Relaxed crystal structures

Ti3Sn2O10 (P1), relaxed in r2SCAN:
{"group": "P1", "cell": {"a": 4.668, "b": 4.669, "c": 15.304, "alpha": 89.99, "beta": 90.01, "gamma": 90.17}, "sites": [["Ti", "1a", 0.0155, 0.0155, 0], ["Ti", "1a", 0.0067, 0.0223, 0.1922], ["Ti", "1a", 0.021, -0.0108, 0.3918], ["Ti", "1a", -0.0064, 0.016, 0.5913], ["Ti", "1a", 0.5076, 0.5298, 0.0924], ["Ti", "1a", 0.4957, 0.5136, 0.6899], ["Sn", "1a", 0.0091, 0.0006, 0.7917], ["Sn", "1a", 0.5095, 0.5012, 0.29], ["Sn", "1a", 0.5084, 0.5018, 0.4932], ["Sn", "1a", 0.509, 0.5017, 0.895], ["O", "1a", 0.3066, 0.2979, 0.3915], ["O", "1a", 0.7124, 0.7039, 0.3915], ["O", "1a", 0.3087, 0.3024, 0.1876], ["O", "1a", 0.7087, 0.7017, 0.1875], ["O", "1a", 0.309, 0.3011, 0.5958], ["O", "1a", 0.709, 0.7012, 0.5958], ["O", "1a", 0.3108, 0.3033, 0.9999], ["O", "1a", 0.7085, 0.7009, 0.9997], ["O", "1a", 0.3186, 0.3093, 0.7885], ["O", "1a", 0.7008, 0.6916, 0.7885], ["O", "1a", 0.822, 0.1895, 0.2906], ["O", "1a", 0.197, 0.8141, 0.2917], ["O", "1a", 0.8211, 0.1892, 0.4919], ["O", "1a", 0.1966, 0.8136, 0.4905], ["O", "1a", 0.8184, 0.1932, 0.8985], ["O", "1a", 0.2009, 0.8106, 0.8984], ["O", "1a", 0.818, 0.1952, 0.0942], ["O", "1a", 0.2053, 0.8088, 0.0936], ["O", "1a", 0.8116, 0.1985, 0.6862], ["O", "1a", 0.2095, 0.8006, 0.687]]}

TiNb2O6 (Pmn21), relaxed in r2SCAN:
{"group": "Pmn2_1", "cell": {"a": 8.92, "b": 4.775, "c": 4.796}, "sites": [["Ti", "2a", 0, 0.225, 0], ["Nb", "4b", 0.1539, 0.7358, 0.4925], ["O", "2a", 0, 0.5465, 0.2488], ["O", "2a", 0, 0.986, 0.6786], ["O", "4b", 0.1634, 0.0495, 0.1808], ["O", "4b", 0.1664, 0.4561, 0.7817]]}

TiNb2O6 (Pmn21), relaxed in HSEsol:
{"group": "Pmn2_1", "cell": {"a": 8.814, "b": 4.732, "c": 4.752}, "sites": [["Ti", "2a", 0, 0.2264, 0], ["Nb", "4b", 0.1526, 0.736, 0.4939], ["O", "2a", 0, 0.5447, 0.2489], ["O", "2a", 0, 0.9874, 0.6807], ["O", "4b", 0.1628, 0.0488, 0.1803], ["O", "4b", 0.1655, 0.4546, 0.7823]]}
